Relaxed structures: Pm-3m LaAlO3(110) on F-43m NbRuSb(110)

4 cells of LaAlO3(110) on 3 of NbRuSb(110), with [001] along [1-1-2]; the film is strained by −0.2% and −0.2% in the plane and +0.2% along its normal. The learned potential PET-MAD placed the film on the substrate, for up to three pairs of terminations. DFT then relaxed up to 6 Å on each side of the interface, with the rest of the substrate held and the rest of the film rigid, and the same atoms of each slab alone.

The interface (28 Al, 28 La, 33 Nb, 84 O, 33 Ru and 33 Sb atoms), relaxed in r2SCAN+rVV10:
239
Lattice="4.3486 6.1499 0 -8.6973 6.1499 0 0 0 56" pbc="T T F"
Sb -4.35 3.187 7.036
Sb -0.001 3.187 7.036
Sb -4.35 9.337 7.036
Nb 0 0.055 7.323
Ru -2.171 1.536 7.346
Nb -4.349 6.205 7.323
Nb 0 6.205 7.323
Ru -6.52 7.686 7.346
Ru -2.171 7.686 7.346
Nb -2.174 3.064 9.292
Nb -6.523 9.214 9.292
Nb -2.174 9.214 9.292
Ru -4.349 4.665 9.351
Ru 0 4.665 9.351
Sb -6.522 6.14 9.417
Sb -2.174 6.14 9.417
Sb 2.175 6.14 9.417
Ru -4.349 10.815 9.351
Sb -4.349 3.084 11.51
Sb 0 3.084 11.51
Sb -4.349 9.234 11.51
Nb 0 0.014 11.554
Ru -2.175 1.543 11.553
Nb -4.348 6.164 11.554
Nb 0 6.164 11.554
Ru -6.524 7.693 11.553
Ru -2.175 7.693 11.553
Nb -2.174 3.075 13.701
Nb 2.174 3.075 13.701
Ru -4.349 4.612 13.701
Ru 0 4.612 13.701
Sb -6.523 6.15 13.701
Sb -2.174 6.15 13.701
Sb 2.174 6.15 13.701
Nb -2.174 9.225 13.701
Ru -4.349 10.762 13.701
Nb 0 0 15.875
Ru -2.174 1.538 15.875
Sb -4.349 3.075 15.875
Sb 0 3.075 15.875
Nb -4.349 6.15 15.875
Nb 0 6.15 15.875
Ru -6.523 7.687 15.875
Ru -2.174 7.687 15.875
Sb -4.349 9.225 15.875
Nb -2.174 3.075 18.049
Nb 2.174 3.075 18.049
Ru -4.349 4.612 18.049
Ru 0 4.612 18.049
Sb -6.523 6.15 18.049
Sb -2.174 6.15 18.049
Sb 2.174 6.15 18.049
Nb -2.174 9.225 18.049
Ru -4.349 10.762 18.049
Nb 0 0 20.224
Ru -2.174 1.538 20.224
Sb -4.349 3.075 20.224
Sb 0 3.075 20.224
Nb -4.349 6.15 20.224
Nb 0 6.15 20.224
Ru -6.523 7.687 20.224
Ru -2.174 7.687 20.224
Sb -4.349 9.225 20.224
Nb -2.174 3.075 22.398
Nb 2.174 3.075 22.398
Ru -4.349 4.612 22.398
Ru 0 4.612 22.398
Sb -6.523 6.15 22.398
Sb -2.174 6.15 22.398
Sb 2.174 6.15 22.398
Nb -2.174 9.225 22.398
Ru -4.349 10.762 22.398
Ru -2.163 7.684 24.54
Sb -4.323 3.073 24.567
Sb -0.032 3.067 24.579
Nb -4.353 6.138 24.575
Nb 0.023 6.136 24.584
Nb 4.331 6.161 24.564
Ru -6.525 7.697 24.555
Ru 2.156 7.673 24.616
Sb -4.346 9.222 24.552
Nb 2.137 3.075 26.71
Sb -6.529 6.125 26.696
Sb -2.168 6.106 26.651
Nb -2.107 9.22 26.686
Ru -4.379 10.829 26.653
Ru -4.309 4.564 26.788
Ru -0.031 4.578 26.776
Sb 2.143 6.144 26.84
Nb -2.193 3.015 26.886
Ru -2.156 7.809 28.639
Sb -4.345 9.25 28.636
Nb -4.324 6.334 28.788
Ru -6.429 7.634 28.847
Nb -0.173 6.132 28.934
Sb 0.027 3.003 28.975
Nb -8.614 6.172 29.009
Sb -4.314 3.076 29.136
Ru 2.103 7.462 29.145
O -1.173 5.571 30.636
O -3.797 6.57 30.617
O -3.736 11.53 30.745
O -5.894 8.367 30.861
La -5.982 6.251 31.848
La -1.51 3.135 31.87
Al -2.549 6.174 31.871
O -1.67 7.899 31.92
La -3.817 9.204 31.854
Al 1.754 3.047 32.039
O 2.682 4.686 32.032
Al 3.887 6.15 32.025
Al -0.449 9.271 32.047
O 0.595 1.567 32.116
O -3.521 4.47 32.087
La 0.697 6.156 32.086
O 0.518 3.902 33.138
O -3.782 6.928 33.225
O 2.774 7.002 33.24
O 0.563 8.351 33.233
O -1.548 10.154 33.173
O -1.499 5.566 33.307
O -5.92 8.57 33.412
O -3.807 11.522 33.353
La 0.619 1.554 34.636
O -1.615 3.16 34.567
La -3.718 4.693 34.596
Al -0.479 4.655 34.614
O -5.95 6.218 34.649
Al -4.809 7.711 34.622
La -1.592 7.726 34.612
Al 1.713 7.731 34.624
O -3.655 9.214 34.623
Al -2.638 10.802 34.605
La 2.828 4.63 34.66
O 0.701 6.126 34.682
O 0.618 3.818 35.907
O -3.713 6.918 35.935
O 2.835 6.991 35.946
O 0.62 8.476 35.944
O -1.519 10.037 35.919
O -1.527 5.415 35.971
O -5.844 8.496 36.008
O -3.731 11.531 35.981
O 0.625 1.572 37.295
La -1.549 3.11 37.296
Al 1.711 3.11 37.295
O -3.724 4.647 37.295
O 2.799 4.647 37.295
La -5.898 6.185 37.296
Al -2.638 6.185 37.295
La 0.625 6.185 37.296
Al 3.885 6.185 37.295
O -1.549 7.722 37.295
La -3.724 9.26 37.296
Al -0.464 9.26 37.295
O 0.625 3.879 38.634
O -1.551 5.417 38.633
O -3.724 6.954 38.634
O 2.799 6.954 38.634
O -5.9 8.492 38.633
O 0.623 8.492 38.633
O -1.55 10.029 38.634
O -3.725 11.567 38.633
La 0.625 1.573 39.972
O -1.549 3.11 39.971
La -3.724 4.648 39.972
Al -0.464 4.648 39.971
La 2.799 4.648 39.972
O -5.898 6.185 39.971
O 0.625 6.185 39.971
Al -4.812 7.723 39.971
La -1.549 7.723 39.972
Al 1.711 7.723 39.971
O -3.724 9.26 39.971
Al -2.638 10.798 39.971
O 0.623 3.879 41.309
O -1.55 5.417 41.31
O -3.725 6.954 41.309
O 2.798 6.954 41.309
O -5.898 8.492 41.31
O 0.625 8.492 41.31
O -1.551 10.029 41.309
O -3.724 11.566 41.31
O 0.625 1.572 42.647
La -1.549 3.11 42.647
Al 1.711 3.11 42.647
O -3.724 4.647 42.647
O 2.799 4.647 42.647
La -5.898 6.185 42.647
Al -2.638 6.185 42.647
La 0.625 6.185 42.647
Al 3.885 6.185 42.647
O -1.549 7.722 42.647
La -3.724 9.26 42.647
Al -0.464 9.26 42.647
O -1.502 5.381 43.917
O -5.851 8.456 43.917
O 0.672 8.456 43.917
O -3.677 11.531 43.917
O 0.661 3.853 44.029
O -3.687 6.928 44.029
O 2.836 6.928 44.029
O -1.513 10.003 44.029
La 0.608 1.59 45.301
O -1.532 3.097 45.323
Al -0.459 4.644 45.324
La -3.741 4.665 45.301
La 2.782 4.665 45.301
O -5.88 6.172 45.323
O 0.643 6.172 45.323
Al -4.807 7.72 45.324
La -1.567 7.74 45.301
Al 1.716 7.72 45.324
O -3.706 9.247 45.323
Al -2.633 10.794 45.324
O -1.632 5.475 46.49
O -5.981 8.55 46.49
O 0.542 8.55 46.49
O -3.807 11.625 46.49
O 0.585 3.906 46.794
O -3.764 6.981 46.794
O 2.759 6.981 46.794
O -1.589 10.056 46.794
Al 1.841 3.019 47.939
Al -2.507 6.094 47.939
Al 4.016 6.094 47.939
Al -0.333 9.169 47.939
La -1.596 3.147 48.048
La -5.945 6.222 48.048
La 0.578 6.222 48.048
La -3.771 9.297 48.048
O 0.511 1.654 48.117
O -3.838 4.729 48.117
O 2.685 4.729 48.117
O -1.663 7.804 48.117
O -1.286 5.229 49.017
O -5.635 8.303 49.017
O 0.888 8.303 49.017
O -3.461 11.378 49.017

The strained slab of Pm-3m LaAlO3(110) alone (28 Al, 28 La and 84 O atoms), relaxed in r2SCAN+rVV10:
140
Lattice="4.3486 6.1499 0 -8.6973 6.1499 0 0 0 32" pbc="T T F"
O -1.301 5.21 6.951
O -5.65 8.284 6.951
O 0.873 8.284 6.951
O -3.475 11.359 6.951
O 0.508 1.624 7.857
La -1.593 3.11 7.89
O -3.841 4.699 7.857
O 2.679 4.701 7.854
La -5.942 6.185 7.89
La 0.582 6.185 7.89
O -1.669 7.776 7.855
La -3.767 9.26 7.891
Al 1.839 2.99 8.025
Al -2.51 6.065 8.025
Al 4.012 6.064 8.025
Al -0.336 9.139 8.025
O 0.573 3.884 9.149
O -3.776 6.959 9.149
O 2.748 6.96 9.149
O -1.601 10.035 9.149
O -1.646 5.456 9.479
O -5.994 8.531 9.479
O 0.526 8.527 9.479
O -3.823 11.602 9.479
O -1.535 3.069 10.63
Al -0.465 4.619 10.635
O -5.884 6.145 10.63
O 0.642 6.142 10.632
Al -4.813 7.694 10.635
Al 1.709 7.694 10.635
O -3.707 9.217 10.632
Al -2.639 10.768 10.635
La 0.601 1.559 10.659
La -3.748 4.634 10.659
La 2.775 4.634 10.661
La -1.573 7.709 10.66
O 0.663 3.82 11.925
O -3.686 6.894 11.925
O 2.838 6.897 11.925
O -1.51 9.972 11.925
O -1.501 5.352 12.05
O -5.85 8.427 12.05
O 0.673 8.426 12.05
O -3.676 11.501 12.05
O 0.621 1.544 13.324
La -1.554 3.083 13.324
Al 1.706 3.083 13.324
O -3.728 4.619 13.324
O 2.795 4.62 13.324
La -5.902 6.158 13.324
Al -2.642 6.157 13.324
La 0.621 6.158 13.324
Al 3.881 6.157 13.324
O -1.554 7.694 13.324
La -3.728 9.232 13.324
Al -0.468 9.232 13.324
O 0.62 3.851 14.663
O -1.555 5.389 14.662
O -3.728 6.926 14.663
O 2.795 6.926 14.663
O -5.904 8.464 14.662
O 0.619 8.464 14.662
O -1.554 10.001 14.663
O -3.73 11.539 14.662
La 0.621 1.545 16
O -1.554 3.082 16
La -3.728 4.62 16
Al -0.468 4.62 16
La 2.795 4.62 16
O -5.902 6.157 16
O 0.621 6.157 16
Al -4.816 7.695 16
La -1.554 7.695 16
Al 1.706 7.695 16
O -3.728 9.232 16
Al -2.642 10.77 16
O 0.619 3.852 17.337
O -1.554 5.389 17.338
O -3.73 6.927 17.337
O 2.793 6.927 17.337
O -5.902 8.464 17.338
O 0.62 8.464 17.338
O -1.555 10.002 17.337
O -3.728 11.539 17.338
O 0.621 1.544 18.675
La -1.554 3.083 18.676
Al 1.706 3.083 18.675
O -3.728 4.619 18.675
O 2.795 4.62 18.675
La -5.902 6.158 18.676
Al -2.642 6.157 18.675
La 0.621 6.158 18.676
Al 3.881 6.157 18.675
O -1.554 7.694 18.675
La -3.728 9.232 18.676
Al -0.468 9.232 18.675
O -1.507 5.354 19.945
O -5.855 8.429 19.945
O 0.668 8.429 19.945
O -3.681 11.504 19.945
O 0.657 3.826 20.057
O -3.692 6.901 20.057
O 2.831 6.901 20.057
O -1.517 9.976 20.057
La 0.603 1.562 21.33
La -3.746 4.638 21.33
La 2.777 4.638 21.33
La -1.571 7.712 21.33
O -1.536 3.069 21.351
Al -0.463 4.617 21.353
O -5.885 6.144 21.351
O 0.638 6.144 21.351
Al -4.811 7.692 21.353
Al 1.712 7.692 21.353
O -3.71 9.219 21.351
Al -2.637 10.767 21.353
O -1.637 5.447 22.518
O -5.985 8.522 22.518
O 0.538 8.522 22.518
O -3.811 11.597 22.518
O 0.581 3.879 22.823
O -3.768 6.954 22.823
O 2.755 6.954 22.823
O -1.594 10.028 22.823
Al 1.837 2.992 23.968
Al -2.511 6.067 23.968
Al 4.011 6.067 23.968
Al -0.337 9.142 23.968
O 0.507 1.626 24.145
La -1.601 3.119 24.077
O -3.842 4.701 24.145
O 2.681 4.701 24.145
La -5.949 6.194 24.077
La 0.574 6.194 24.077
O -1.668 7.776 24.145
La -3.775 9.269 24.077
O -1.291 5.201 25.045
O -5.639 8.276 25.045
O 0.884 8.276 25.045
O -3.465 11.351 25.045
